Relaxed structures from a DFT study of Sn on Ga's site next to a vacancy of Ga in GaN (P63mc)

They can include metastable forms and reference structures, such as a clean host or a free molecule. Learned potentials proposed many of the starting structures, and made any amorphous part.

A periodic cell (Ga76N78Sn, charge -2), relaxed in HSE06:
155
Lattice="11.1438 -2.7574 5.1846 -1.592 -8.2721 10.3692 6.3679 -5.5148 -10.3692" pbc="T T T"
N 7.96 -6.439 -8.423
Ga 6.364 -7.354 -7.773
N 9.539 -7.358 -5.818
N 12.71 -7.358 -5.824
N 6.363 -7.341 -5.843
N 4.772 -4.594 -5.818
Ga 9.533 -9.2 -5.163
Ga 4.777 -6.445 -5.176
Ga 7.941 -6.446 -5.161
Ga 11.122 -6.437 -5.177
Ga 6.361 -9.193 -5.124
N 6.544 -9.095 -3.288
N 9.6 -9.2 -3.218
N 12.751 -9.191 -3.233
N 15.919 -9.192 -3.245
N 4.782 -6.427 -3.23
N 7.977 -6.392 -3.22
N 11.143 -6.432 -3.225
N 3.196 -3.685 -3.228
N 6.371 -3.668 -3.235
Ga 7.928 -10.095 -2.605
Ga 11.162 -10.113 -2.582
Ga 14.333 -10.116 -2.586
Ga 6.364 -7.395 -2.604
Ga 9.537 -7.362 -2.598
Ga 12.73 -7.357 -2.587
Ga 15.9 -7.366 -2.577
Ga 4.785 -4.611 -2.596
Ga 7.966 -4.582 -2.591
N 6.455 -12.915 -0.672
N 14.338 -10.1 -0.656
N 7.974 -10.111 -0.63
N 11.161 -10.114 -0.628
N 9.556 -7.351 -0.637
N 12.736 -7.353 -0.636
N 3.172 -7.313 -0.636
N 6.382 -7.316 -0.635
N 4.781 -4.591 -0.638
N 7.965 -4.58 -0.638
N 11.145 -4.592 -0.639
N 3.201 -1.849 -0.641
N 4.776 -9.969 -0.488
Sn 4.775 -11.885 -0.122
Ga 11.176 -11.955 0.017
Ga 8.01 -11.937 -0.001
Ga 6.382 -9.153 -0.02
Ga 9.563 -9.194 -0.003
Ga 12.756 -9.2 0.02
Ga 4.778 -6.435 -0.007
Ga 7.965 -6.421 -0.007
Ga 11.145 -6.431 -0.001
Ga 14.326 -6.435 0.005
Ga 3.191 -3.684 -0.002
Ga 6.37 -3.674 -0.001
Ga 1.611 -0.953 -0.004
Ga 14.343 -11.952 0.061
N 14.157 -11.851 1.897
N 1.583 -6.426 1.946
N 3.179 -3.678 1.949
N 9.518 -3.719 1.949
N 9.537 -14.711 1.956
N 4.768 -11.969 1.991
N 7.944 -11.951 1.955
N 11.1 -11.958 1.964
N 3.155 -9.174 1.973
N 6.39 -9.18 1.975
N 9.557 -9.191 1.955
N 12.725 -9.15 1.963
N 4.772 -6.434 1.956
N 7.954 -6.443 1.952
N 11.138 -6.422 1.953
N 6.355 -3.68 1.955
Ga 6.374 -12.881 2.609
Ga 9.54 -12.87 2.597
Ga 12.772 -12.85 2.578
Ga 4.772 -10.082 2.558
Ga 7.966 -10.106 2.592
Ga 11.162 -10.117 2.579
Ga 14.337 -10.149 2.578
Ga 6.366 -7.354 2.593
Ga 9.553 -7.353 2.582
Ga 3.172 -7.344 2.594
Ga 12.733 -7.34 2.59
Ga 1.583 -4.593 2.594
Ga 4.766 -4.599 2.594
Ga 7.944 -4.611 2.586
Ga 11.142 -4.578 2.572
Ga 3.178 -1.847 2.601
Ga 6.362 -1.836 2.587
N 14.237 -15.67 4.51
N 1.591 -10.114 4.548
N 4.776 -10.11 4.53
N 7.965 -10.112 4.548
N 11.142 -10.107 4.542
N 3.189 -7.351 4.547
N 6.365 -7.353 4.549
N 9.551 -7.35 4.539
N 12.73 -7.333 4.547
N 1.597 -4.601 4.525
N 4.769 -4.596 4.546
N 7.941 -4.61 4.543
N 11.141 -4.585 4.538
N 6.37 -12.87 4.554
N 9.541 -12.871 4.553
N 12.724 -12.867 4.554
Ga 12.685 -14.692 5.183
Ga 4.774 -11.946 5.178
Ga 7.957 -11.946 5.193
Ga 11.14 -11.945 5.18
Ga 14.315 -11.907 5.164
Ga 3.185 -9.19 5.175
Ga 6.367 -9.195 5.175
Ga 9.555 -9.189 5.183
Ga 12.731 -9.177 5.176
Ga 1.592 -6.424 5.18
Ga 4.774 -6.432 5.187
Ga 7.956 -6.444 5.187
Ga 11.138 -6.429 5.181
Ga 6.355 -3.681 5.187
Ga 9.529 -3.708 5.179
N 12.73 -14.705 7.138
N 7.967 -11.931 7.142
N 11.136 -11.944 7.138
N 3.197 -9.191 7.133
N 6.374 -9.192 7.127
N 9.556 -9.182 7.131
N 1.618 -6.439 7.131
N 4.79 -6.435 7.136
N 7.967 -6.436 7.132
N 11.139 -6.428 7.128
Ga 0.007 -7.359 7.707
Ga 9.549 -12.864 7.779
Ga 12.728 -12.86 7.78
Ga 1.613 -10.124 7.77
Ga 4.784 -10.107 7.773
Ga 7.97 -10.096 7.786
Ga 11.14 -10.103 7.786
Ga 6.377 -7.355 7.778
Ga 9.555 -7.351 7.803
Ga 3.194 -7.348 7.772
N 4.776 -10.111 9.727
N 7.962 -10.1 9.726
N 11.15 -10.106 9.727
N 3.209 -7.357 9.729
N 6.373 -7.36 9.709
N 9.557 -7.351 9.731
Ga 7.964 -11.931 10.37
Ga 11.144 -11.938 10.371
Ga 3.193 -9.191 10.37
Ga 6.373 -9.182 10.363
Ga 9.556 -9.164 10.455
N 11.177 -11.996 12.318
N 9.553 -9.383 12.316
N 6.342 -9.196 12.314
Ga 7.954 -10.114 12.89

A periodic cell (Ga76N78Sn, charge -1, net moment 1 μB), relaxed in HSE06:
155
Lattice="11.1438 -2.7574 5.1846 -1.592 -8.2721 10.3692 6.3679 -5.5148 -10.3692" pbc="T T T"
N 7.961 -6.537 -8.447
Ga 6.343 -7.391 -7.769
N 6.365 -7.354 -5.824
N 9.549 -7.357 -5.827
N 12.724 -7.347 -5.824
N 4.746 -4.612 -5.793
Ga 6.37 -9.197 -5.178
Ga 7.956 -6.454 -5.167
Ga 4.769 -6.441 -5.168
Ga 11.135 -6.432 -5.184
N 6.379 -9.193 -3.247
N 9.558 -9.189 -3.233
N 12.735 -9.19 -3.231
N 15.918 -9.197 -3.22
N 4.778 -6.447 -3.219
N 7.954 -6.44 -3.224
N 11.129 -6.432 -3.232
N 3.183 -3.681 -3.223
N 6.363 -3.679 -3.238
Ga 7.956 -10.11 -2.596
Ga 11.144 -10.113 -2.592
Ga 14.322 -10.115 -2.589
Ga 6.364 -7.375 -2.569
Ga 9.545 -7.355 -2.587
Ga 12.715 -7.353 -2.586
Ga 15.874 -7.344 -2.581
Ga 4.776 -4.606 -2.592
Ga 7.952 -4.599 -2.597
Ga 4.78 -10.109 -2.534
N 4.763 -9.96 -0.687
N 6.506 -12.963 -0.641
N 7.974 -10.102 -0.647
N 11.152 -10.107 -0.639
N 14.328 -10.114 -0.641
N 12.729 -7.354 -0.635
N 3.158 -7.326 -0.63
N 6.395 -7.343 -0.625
N 9.559 -7.349 -0.636
N 4.792 -4.616 -0.638
N 7.968 -4.591 -0.643
N 11.148 -4.595 -0.64
N 3.218 -1.893 -0.641
Ga 7.963 -11.957 -0.07
Ga 1.616 -0.935 -0.065
Ga 14.336 -11.953 0.002
Ga 11.166 -11.947 -0.003
Ga 3.219 -9.206 -0.008
Ga 6.329 -9.236 -0.015
Ga 9.55 -9.192 -0.007
Ga 12.74 -9.192 0.004
Ga 4.782 -6.462 -0.01
Ga 7.963 -6.431 0.001
Ga 11.143 -6.432 0.002
Ga 14.317 -6.433 0.012
Ga 3.2 -3.706 -0.005
Ga 6.372 -3.682 -0.005
N 8.039 -11.905 1.92
N 14.325 -11.949 1.936
N 9.555 -3.678 1.94
N 9.552 -14.707 1.95
N 11.162 -11.944 1.954
N 3.154 -9.164 1.958
N 6.367 -9.195 1.96
N 9.565 -9.179 1.951
N 12.741 -9.191 1.955
N 1.579 -6.429 1.956
N 4.777 -6.441 1.954
N 7.964 -6.429 1.959
N 11.147 -6.434 1.954
N 3.193 -3.701 1.954
N 6.373 -3.676 1.955
N 4.636 -11.892 2.059
Sn 6.304 -12.838 2.472
Ga 9.591 -12.87 2.59
Ga 12.756 -12.864 2.593
Ga 4.74 -10.092 2.568
Ga 7.97 -10.07 2.587
Ga 11.152 -10.106 2.591
Ga 14.33 -10.127 2.61
Ga 6.369 -7.36 2.583
Ga 12.738 -7.355 2.596
Ga 3.175 -7.345 2.59
Ga 9.557 -7.344 2.59
Ga 1.591 -4.602 2.594
Ga 4.788 -4.61 2.59
Ga 7.969 -4.591 2.593
Ga 11.147 -4.592 2.583
Ga 3.21 -1.875 2.59
Ga 6.379 -1.836 2.588
N 14.098 -15.752 4.458
N 9.551 -12.866 4.544
N 12.727 -12.854 4.546
N 7.956 -10.111 4.544
N 11.135 -10.106 4.545
N 6.368 -7.352 4.544
N 9.549 -7.356 4.546
N 12.731 -7.353 4.548
N 3.181 -7.344 4.547
N 1.596 -4.594 4.542
N 4.783 -4.594 4.545
N 7.962 -4.602 4.55
N 11.144 -4.615 4.538
N 6.374 -12.876 4.583
N 1.589 -10.109 4.554
N 4.769 -10.089 4.561
Ga 12.709 -14.661 5.212
Ga 4.746 -11.935 5.167
Ga 7.97 -11.942 5.196
Ga 11.147 -11.94 5.185
Ga 3.18 -9.182 5.189
Ga 6.359 -9.19 5.184
Ga 9.547 -9.192 5.183
Ga 12.73 -9.188 5.186
Ga 1.589 -6.433 5.195
Ga 4.776 -6.435 5.182
Ga 7.956 -6.44 5.182
Ga 11.146 -6.442 5.18
Ga 3.187 -3.684 5.186
Ga 6.373 -3.672 5.184
Ga 9.577 -3.712 5.209
N 12.695 -14.696 7.149
N 7.957 -11.948 7.143
N 11.133 -11.945 7.138
N 3.181 -9.189 7.142
N 6.368 -9.193 7.14
N 9.545 -9.197 7.135
N 11.136 -6.452 7.135
N 1.594 -6.43 7.136
N 4.779 -6.433 7.133
N 7.959 -6.437 7.135
Ga 9.55 -12.867 7.78
Ga 12.731 -12.856 7.784
Ga 1.59 -10.11 7.781
Ga 4.771 -10.113 7.772
Ga 7.957 -10.109 7.781
Ga 11.139 -10.109 7.78
Ga 6.366 -7.354 7.773
Ga 9.545 -7.364 7.777
Ga 3.18 -7.35 7.779
Ga -0.003 -7.348 7.859
N 4.784 -10.117 9.727
N 7.968 -10.107 9.732
N 11.146 -10.109 9.728
N 3.238 -7.354 9.727
N 6.384 -7.354 9.721
N 9.559 -7.355 9.724
Ga 7.964 -11.948 10.36
Ga 11.144 -11.942 10.381
Ga 3.185 -9.191 10.352
Ga 6.369 -9.189 10.358
Ga 9.563 -9.188 10.383
N 11.142 -11.952 12.322
N 6.367 -9.186 12.309
N 9.564 -9.189 12.324
Ga 7.983 -10.095 12.917

A periodic cell (Ga76N78Sn, charge +1, net moment 3 μB), relaxed in HSE06:
155
Lattice="11.1438 -2.7574 5.1846 -1.592 -8.2721 10.3692 6.3679 -5.5148 -10.3692" pbc="T T T"
N 7.967 -6.469 -8.408
Ga 6.367 -7.365 -7.766
N 6.369 -7.355 -5.818
N 9.553 -7.36 -5.824
N 12.724 -7.354 -5.824
N 4.767 -4.604 -5.824
Ga 6.374 -9.191 -5.191
Ga 4.773 -6.439 -5.187
Ga 7.964 -6.44 -5.186
Ga 11.133 -6.436 -5.184
N 6.377 -9.192 -3.236
N 9.557 -9.192 -3.234
N 12.737 -9.194 -3.233
N 15.912 -9.224 -3.224
N 4.778 -6.437 -3.232
N 7.964 -6.435 -3.233
N 11.143 -6.436 -3.232
N 3.184 -3.677 -3.23
N 6.364 -3.682 -3.229
Ga 4.778 -10.107 -2.638
Ga 7.97 -10.113 -2.607
Ga 11.146 -10.112 -2.596
Ga 14.318 -10.124 -2.589
Ga 9.553 -7.355 -2.596
Ga 12.729 -7.36 -2.589
Ga 15.919 -7.387 -2.612
Ga 6.373 -7.347 -2.606
Ga 4.773 -4.599 -2.592
Ga 7.958 -4.598 -2.595
N 6.588 -12.996 -0.719
N 4.778 -9.852 -0.7
N 7.984 -10.11 -0.648
N 11.153 -10.112 -0.642
N 14.327 -10.115 -0.638
N 9.557 -7.35 -0.641
N 12.736 -7.353 -0.638
N 3.174 -7.329 -0.647
N 6.382 -7.33 -0.648
N 4.781 -4.599 -0.639
N 7.962 -4.589 -0.643
N 11.144 -4.598 -0.645
N 3.19 -1.852 -0.637
Ga 8 -11.921 0.029
Ga 11.154 -11.946 0
Ga 14.325 -11.949 -0.007
Ga 6.448 -9.152 -0.021
Ga 9.577 -9.183 -0.005
Ga 12.74 -9.19 -0.003
Ga 4.78 -6.432 -0.006
Ga 7.977 -6.417 -0.004
Ga 11.148 -6.433 -0.002
Ga 14.328 -6.442 0.002
Ga 3.19 -3.688 0
Ga 6.37 -3.676 -0.002
Ga 1.585 -0.973 0.029
N 4.775 -12.073 1.942
N 14.322 -11.949 1.949
N 3.106 -9.152 1.928
N 6.447 -9.152 1.93
N 9.571 -9.187 1.95
N 9.559 -3.679 1.94
N 9.552 -14.709 1.953
N 7.962 -11.947 1.965
N 11.141 -11.948 1.954
N 12.739 -9.189 1.95
N 1.58 -6.427 1.951
N 4.779 -6.442 1.951
N 7.973 -6.423 1.95
N 11.147 -6.432 1.952
N 3.189 -3.688 1.953
N 6.372 -3.678 1.953
Sn 4.776 -10.175 2.529
Ga 6.366 -12.903 2.573
Ga 9.555 -12.876 2.594
Ga 12.729 -12.872 2.577
Ga 8.015 -10.118 2.608
Ga 11.157 -10.11 2.591
Ga 14.328 -10.105 2.579
Ga 12.737 -7.351 2.589
Ga 3.169 -7.311 2.598
Ga 6.388 -7.311 2.601
Ga 9.561 -7.348 2.592
Ga 1.589 -4.589 2.59
Ga 4.782 -4.595 2.591
Ga 7.968 -4.586 2.591
Ga 11.145 -4.596 2.587
Ga 3.195 -1.854 2.595
Ga 6.369 -1.839 2.589
N 14.11 -15.751 4.465
N 6.373 -12.876 4.545
N 9.545 -12.87 4.546
N 12.714 -12.867 4.536
N 1.593 -10.112 4.548
N 11.141 -10.108 4.545
N 3.186 -7.355 4.543
N 6.367 -7.358 4.546
N 9.55 -7.356 4.546
N 12.734 -7.348 4.544
N 1.596 -4.595 4.542
N 4.78 -4.601 4.544
N 7.956 -4.608 4.545
N 11.143 -4.605 4.544
N 4.774 -10.108 4.604
N 7.959 -10.111 4.551
Ga 12.695 -14.679 5.212
Ga 4.773 -11.987 5.194
Ga 7.953 -11.956 5.186
Ga 11.121 -11.942 5.181
Ga 14.25 -11.91 5.162
Ga 3.161 -9.179 5.21
Ga 6.386 -9.182 5.211
Ga 9.553 -9.19 5.19
Ga 12.723 -9.177 5.182
Ga 1.594 -6.429 5.175
Ga 4.777 -6.433 5.188
Ga 7.96 -6.441 5.189
Ga 11.141 -6.444 5.186
Ga 3.189 -3.68 5.182
Ga 6.369 -3.679 5.184
Ga 9.56 -3.727 5.213
N 12.732 -14.705 7.148
N 7.953 -11.947 7.138
N 11.124 -11.945 7.135
N 3.178 -9.19 7.149
N 6.366 -9.194 7.15
N 9.547 -9.192 7.141
N 1.598 -6.432 7.125
N 4.775 -6.437 7.138
N 7.955 -6.444 7.14
N 11.139 -6.44 7.138
Ga 0.003 -7.355 7.729
Ga 9.537 -12.872 7.773
Ga 12.682 -12.876 7.79
Ga 1.587 -10.115 7.781
Ga 4.771 -10.116 7.776
Ga 7.959 -10.114 7.78
Ga 11.136 -10.107 7.777
Ga 3.184 -7.35 7.782
Ga 6.364 -7.355 7.78
Ga 9.549 -7.355 7.778
N 4.773 -10.113 9.727
N 7.962 -10.109 9.734
N 11.145 -10.111 9.733
N 3.197 -7.353 9.734
N 6.369 -7.354 9.729
N 9.554 -7.353 9.735
Ga 7.963 -11.951 10.358
Ga 11.138 -11.954 10.363
Ga 3.184 -9.194 10.369
Ga 6.362 -9.192 10.357
Ga 9.552 -9.19 10.356
N 11.142 -11.955 12.312
N 6.363 -9.19 12.308
N 9.554 -9.188 12.334
Ga 7.96 -10.109 12.912

A periodic cell (Ga76N78Sn, net moment 2 μB), relaxed in HSE06:
155
Lattice="11.1438 -2.7574 5.1846 -1.592 -8.2721 10.3692 6.3679 -5.5148 -10.3692" pbc="T T T"
N 7.97 -6.476 -8.404
Ga 6.366 -7.366 -7.76
N 6.368 -7.356 -5.814
N 9.556 -7.359 -5.822
N 12.729 -7.349 -5.822
N 4.757 -4.611 -5.806
Ga 6.367 -9.194 -5.175
Ga 4.77 -6.444 -5.175
Ga 7.964 -6.443 -5.177
Ga 11.138 -6.431 -5.184
N 6.374 -9.194 -3.233
N 9.558 -9.19 -3.234
N 12.736 -9.193 -3.232
N 15.908 -9.232 -3.219
N 4.777 -6.438 -3.226
N 7.964 -6.435 -3.228
N 11.144 -6.433 -3.231
N 3.183 -3.673 -3.226
N 6.365 -3.68 -3.236
Ga 7.963 -10.108 -2.603
Ga 11.144 -10.11 -2.594
Ga 14.315 -10.128 -2.585
Ga 6.371 -7.356 -2.591
Ga 9.553 -7.353 -2.593
Ga 12.732 -7.356 -2.59
Ga 15.914 -7.395 -2.593
Ga 4.775 -4.599 -2.594
Ga 7.957 -4.596 -2.597
Ga 4.777 -10.102 -2.52
N 6.591 -12.998 -0.724
N 7.979 -10.099 -0.649
N 11.149 -10.107 -0.641
N 14.324 -10.117 -0.636
N 4.777 -9.987 -0.641
N 12.735 -7.351 -0.638
N 3.162 -7.313 -0.644
N 6.394 -7.314 -0.643
N 9.56 -7.344 -0.639
N 4.781 -4.593 -0.64
N 7.967 -4.58 -0.643
N 11.146 -4.594 -0.645
N 3.19 -1.848 -0.636
Ga 6.363 -9.182 -0.068
Ga 14.33 -11.953 0.009
Ga 7.987 -11.907 0.024
Ga 11.152 -11.943 -0.001
Ga 9.561 -9.18 -0.006
Ga 12.739 -9.19 0
Ga 4.779 -6.439 -0.017
Ga 7.972 -6.416 -0.005
Ga 11.148 -6.43 -0.001
Ga 14.326 -6.438 0.006
Ga 3.19 -3.687 -0.002
Ga 6.37 -3.674 -0.004
Ga 1.584 -0.967 0.032
N 9.57 -9.183 1.95
N 3.105 -9.15 1.917
N 6.448 -9.15 1.918
N 4.779 -6.439 1.947
N 9.559 -3.673 1.94
N 9.554 -14.707 1.954
N 4.775 -12.113 2.004
N 14.323 -11.95 1.951
N 7.96 -11.948 1.964
N 11.14 -11.944 1.952
N 12.739 -9.185 1.951
N 1.578 -6.423 1.953
N 7.975 -6.418 1.952
N 11.148 -6.428 1.954
N 3.19 -3.689 1.952
N 6.373 -3.674 1.953
Sn 4.776 -10.193 2.469
Ga 6.371 -12.911 2.59
Ga 9.556 -12.87 2.594
Ga 12.735 -12.866 2.582
Ga 8.004 -10.112 2.597
Ga 11.156 -10.107 2.59
Ga 14.329 -10.112 2.592
Ga 12.737 -7.35 2.592
Ga 3.171 -7.32 2.586
Ga 6.386 -7.32 2.587
Ga 9.559 -7.346 2.59
Ga 1.589 -4.588 2.592
Ga 4.783 -4.598 2.588
Ga 7.97 -4.582 2.591
Ga 11.145 -4.59 2.587
Ga 3.198 -1.855 2.597
Ga 6.373 -1.834 2.591
N 14.106 -15.753 4.46
N 9.551 -12.866 4.546
N 12.72 -12.856 4.535
N 1.592 -10.11 4.544
N 7.959 -10.11 4.546
N 11.138 -10.102 4.544
N 3.186 -7.352 4.538
N 6.366 -7.356 4.54
N 9.548 -7.353 4.544
N 12.73 -7.341 4.546
N 1.594 -4.591 4.542
N 4.781 -4.598 4.543
N 7.956 -4.605 4.546
N 11.142 -4.6 4.545
N 6.384 -12.883 4.562
N 4.773 -10.109 4.576
Ga 14.335 -11.939 5.116
Ga 12.71 -14.664 5.208
Ga 4.774 -11.982 5.177
Ga 7.959 -11.953 5.188
Ga 11.138 -11.938 5.178
Ga 3.17 -9.182 5.195
Ga 6.377 -9.187 5.195
Ga 9.55 -9.189 5.185
Ga 12.727 -9.177 5.181
Ga 1.594 -6.427 5.173
Ga 4.776 -6.433 5.183
Ga 7.956 -6.44 5.185
Ga 11.14 -6.44 5.186
Ga 3.188 -3.68 5.184
Ga 6.37 -3.673 5.184
Ga 9.56 -3.72 5.217
N 12.734 -14.705 7.148
N 7.956 -11.944 7.141
N 11.125 -11.942 7.135
N 3.178 -9.188 7.142
N 6.364 -9.194 7.14
N 9.546 -9.19 7.137
N 1.598 -6.429 7.122
N 4.774 -6.435 7.135
N 7.952 -6.445 7.136
N 11.138 -6.439 7.138
Ga -0.007 -7.342 7.73
Ga 9.54 -12.868 7.773
Ga 12.692 -12.87 7.78
Ga 1.587 -10.109 7.78
Ga 4.77 -10.116 7.771
Ga 7.958 -10.109 7.778
Ga 11.136 -10.105 7.776
Ga 6.362 -7.356 7.777
Ga 9.547 -7.353 7.778
Ga 3.18 -7.348 7.779
N 4.772 -10.108 9.724
N 7.963 -10.102 9.731
N 11.143 -10.107 9.73
N 6.369 -7.351 9.726
N 3.193 -7.347 9.733
N 9.553 -7.349 9.728
Ga 7.964 -11.943 10.358
Ga 11.141 -11.948 10.362
Ga 3.183 -9.188 10.368
Ga 6.362 -9.188 10.357
Ga 9.552 -9.179 10.368
N 11.143 -11.95 12.311
N 6.363 -9.186 12.306
N 9.554 -9.179 12.326
Ga 7.97 -10.096 12.914

A periodic cell (Ga76N78Sn, charge -1, net moment 1 μB), relaxed in HSE06:
155
Lattice="11.1438 -2.7574 5.1846 -1.592 -8.2721 10.3692 6.3679 -5.5148 -10.3692" pbc="T T T"
N 7.973 -6.478 -8.413
Ga 6.377 -7.361 -7.771
N 6.369 -7.358 -5.818
N 9.557 -7.364 -5.826
N 12.731 -7.35 -5.822
N 4.75 -4.616 -5.796
Ga 6.37 -9.196 -5.174
Ga 4.773 -6.448 -5.173
Ga 7.966 -6.443 -5.184
Ga 11.137 -6.434 -5.19
N 6.376 -9.197 -3.234
N 9.561 -9.192 -3.235
N 12.738 -9.195 -3.231
N 15.909 -9.23 -3.221
N 4.78 -6.443 -3.224
N 7.965 -6.438 -3.23
N 11.142 -6.435 -3.235
N 3.184 -3.675 -3.223
N 6.365 -3.682 -3.24
Ga 7.963 -10.12 -2.599
Ga 11.145 -10.115 -2.594
Ga 14.32 -10.13 -2.586
Ga 6.373 -7.364 -2.589
Ga 9.552 -7.358 -2.593
Ga 12.729 -7.358 -2.59
Ga 15.906 -7.397 -2.583
Ga 4.776 -4.601 -2.594
Ga 7.956 -4.598 -2.6
Ga 4.782 -10.119 -2.512
N 6.498 -12.96 -0.69
N 7.98 -10.111 -0.649
N 11.155 -10.108 -0.642
N 14.327 -10.12 -0.636
N 4.765 -9.95 -0.642
N 9.562 -7.351 -0.639
N 12.736 -7.353 -0.639
N 3.156 -7.304 -0.643
N 6.4 -7.318 -0.641
N 4.788 -4.605 -0.639
N 7.971 -4.583 -0.645
N 11.147 -4.597 -0.649
N 3.202 -1.877 -0.631
Ga 6.367 -9.196 -0.072
Ga 7.911 -11.97 -0.019
Ga 14.336 -11.958 0.011
Ga 11.151 -11.949 -0.002
Ga 9.554 -9.197 -0.01
Ga 12.74 -9.193 -0.001
Ga 4.783 -6.447 -0.018
Ga 7.975 -6.42 -0.007
Ga 11.147 -6.433 0
Ga 14.324 -6.437 0.013
Ga 3.194 -3.689 -0.003
Ga 6.372 -3.676 -0.006
Ga 1.602 -0.887 -0.011
N 6.45 -9.15 1.919
N 9.571 -9.187 1.949
N 3.098 -9.144 1.919
N 4.781 -6.443 1.948
N 9.562 -3.676 1.938
N 9.558 -14.712 1.951
N 7.96 -11.953 1.956
N 14.326 -11.953 1.951
N 11.146 -11.947 1.954
N 12.742 -9.188 1.95
N 1.576 -6.423 1.952
N 7.977 -6.419 1.952
N 11.148 -6.433 1.952
N 3.193 -3.696 1.955
N 6.376 -3.678 1.954
N 4.757 -12.101 2.057
Sn 4.773 -10.183 2.472
Ga 6.368 -12.911 2.564
Ga 9.549 -12.871 2.58
Ga 12.738 -12.869 2.58
Ga 8.004 -10.127 2.584
Ga 11.157 -10.11 2.587
Ga 14.331 -10.117 2.594
Ga 9.562 -7.35 2.589
Ga 12.739 -7.351 2.594
Ga 3.168 -7.318 2.589
Ga 6.389 -7.323 2.587
Ga 1.589 -4.588 2.592
Ga 4.786 -4.6 2.588
Ga 7.977 -4.582 2.592
Ga 11.154 -4.589 2.591
Ga 3.193 -1.854 2.584
Ga 6.376 -1.835 2.588
N 14.103 -15.755 4.457
N 9.55 -12.869 4.541
N 12.718 -12.856 4.536
N 1.592 -10.111 4.544
N 7.958 -10.112 4.542
N 11.136 -10.104 4.543
N 3.185 -7.352 4.538
N 6.369 -7.356 4.541
N 9.552 -7.355 4.544
N 12.73 -7.345 4.546
N 1.596 -4.594 4.541
N 4.785 -4.6 4.544
N 7.962 -4.605 4.547
N 11.15 -4.606 4.544
N 6.384 -12.886 4.557
N 4.772 -10.102 4.582
Ga 14.329 -11.927 5.118
Ga 12.715 -14.665 5.208
Ga 4.774 -11.983 5.165
Ga 7.956 -11.957 5.18
Ga 11.134 -11.941 5.174
Ga 3.167 -9.181 5.203
Ga 6.379 -9.188 5.195
Ga 9.548 -9.19 5.181
Ga 12.723 -9.174 5.181
Ga 1.59 -6.431 5.186
Ga 4.776 -6.436 5.186
Ga 7.961 -6.44 5.184
Ga 11.148 -6.43 5.183
Ga 3.189 -3.682 5.183
Ga 6.376 -3.675 5.183
Ga 9.579 -3.717 5.211
N 12.729 -14.705 7.149
N 7.956 -11.946 7.136
N 11.123 -11.944 7.131
N 3.177 -9.189 7.145
N 6.366 -9.195 7.141
N 9.546 -9.191 7.133
N 1.6 -6.431 7.118
N 4.776 -6.439 7.136
N 7.954 -6.447 7.135
N 11.139 -6.44 7.137
Ga 9.54 -12.87 7.772
Ga 12.69 -12.869 7.783
Ga 1.58 -10.105 7.796
Ga 4.768 -10.117 7.772
Ga 7.96 -10.111 7.779
Ga 11.135 -10.106 7.776
Ga 0.006 -7.355 7.833
Ga 6.362 -7.357 7.78
Ga 9.551 -7.355 7.778
Ga 3.171 -7.347 7.795
N 4.779 -10.113 9.725
N 7.969 -10.105 9.729
N 11.146 -10.11 9.723
N 6.38 -7.353 9.728
N 9.559 -7.353 9.725
N 3.216 -7.346 9.739
Ga 7.968 -11.945 10.359
Ga 11.141 -11.946 10.373
Ga 3.176 -9.186 10.357
Ga 6.367 -9.191 10.357
Ga 9.562 -9.184 10.38
N 11.142 -11.958 12.304
N 6.369 -9.191 12.307
N 9.564 -9.184 12.321
Ga 7.988 -10.095 12.917
